Relaxed point defects in Ti3N2 (C2/m)

Each is one defect in a periodic cell, named by the atoms that it adds and removes. Nearby atoms may have rearranged, and its site needn't be the most stable one. Unless it was free, the lattice is the bulk crystal's, which may come from another functional.

One N vacancy (N31Ti48), relaxed in r2SCAN:
79
Lattice="3.4412 0 -9.7369 -5.1793 -8.9431 -0.0061 -5.1793 8.9431 -0.0061" pbc="T T T"
N -4.338 -2.98 -9.728
N 0.841 2.98 -9.722
Ti -0.837 -5.935 -8.557
Ti -0.837 -3.008 -8.557
Ti -3.428 -1.461 -8.594
Ti 1.737 -1.434 -8.585
Ti -6.127 0.004 -8.564
Ti -0.948 -0.004 -8.558
Ti -3.442 1.434 -8.591
Ti 1.751 1.461 -8.588
Ti -0.857 3.036 -8.576
Ti -3.563 4.472 -8.57
Ti -0.857 5.907 -8.576
Ti -3.564 -4.472 -8.506
N -0.017 -4.472 -7.32
N -2.606 -0.001 -7.311
N 2.574 0.001 -7.305
N -0.024 4.472 -7.301
Ti -1.665 -4.472 -6.094
Ti -4.249 -0.004 -6.065
Ti 0.93 0.004 -6.058
Ti -6.934 1.438 -6.05
Ti -1.66 4.472 -6.05
Ti -4.358 -5.91 -6.019
Ti -4.358 -3.033 -6.019
Ti -6.935 -1.431 -6.038
Ti -1.755 -1.438 -6.044
Ti -1.756 1.431 -6.031
Ti -4.344 3.039 -6.044
Ti -4.344 5.904 -6.044
N -3.459 -7.449 -4.875
N -3.459 -4.472 -4.875
N -6.055 -2.982 -4.867
N -0.863 -2.982 -4.882
N -3.459 -1.494 -4.875
N -6.048 0 -4.878
N -0.869 0 -4.872
N -3.459 1.493 -4.875
N -6.042 2.982 -4.888
N -0.875 2.982 -4.861
N -3.459 4.472 -4.875
N -3.459 7.45 -4.875
Ti -2.56 -5.91 -3.73
Ti -5.253 -4.472 -3.655
Ti -2.56 -3.033 -3.73
Ti -5.163 -1.438 -3.705
Ti 0.018 -1.431 -3.712
Ti -7.848 0.004 -3.691
Ti -2.669 -0.004 -3.685
Ti -5.162 1.431 -3.718
Ti 0.017 1.438 -3.699
Ti -2.574 3.039 -3.706
Ti -5.257 4.472 -3.699
Ti -2.574 5.904 -3.706
N -6.901 -4.472 -2.429
N -9.491 0.001 -2.444
N -4.312 -0.001 -2.438
N -6.893 4.472 -2.449
Ti -6.081 -5.935 -1.192
Ti -3.353 -4.472 -1.243
Ti -6.081 -3.008 -1.192
Ti -3.49 -1.461 -1.155
Ti -8.655 -1.434 -1.164
Ti -5.969 -0.004 -1.192
Ti -0.79 0.004 -1.185
Ti -3.475 1.434 -1.158
Ti -8.669 1.461 -1.161
Ti -6.061 3.036 -1.173
Ti -3.355 4.472 -1.18
Ti -6.061 5.907 -1.173
N -5.179 -7.432 -0.006
N -2.579 -2.98 -0.021
N -5.179 -1.511 -0.006
N -7.769 0 -0.009
N -2.59 0 -0.003
N -5.179 1.494 -0.006
N -7.759 2.98 -0.027
N -5.179 4.472 -0.006
N -5.179 7.449 -0.006
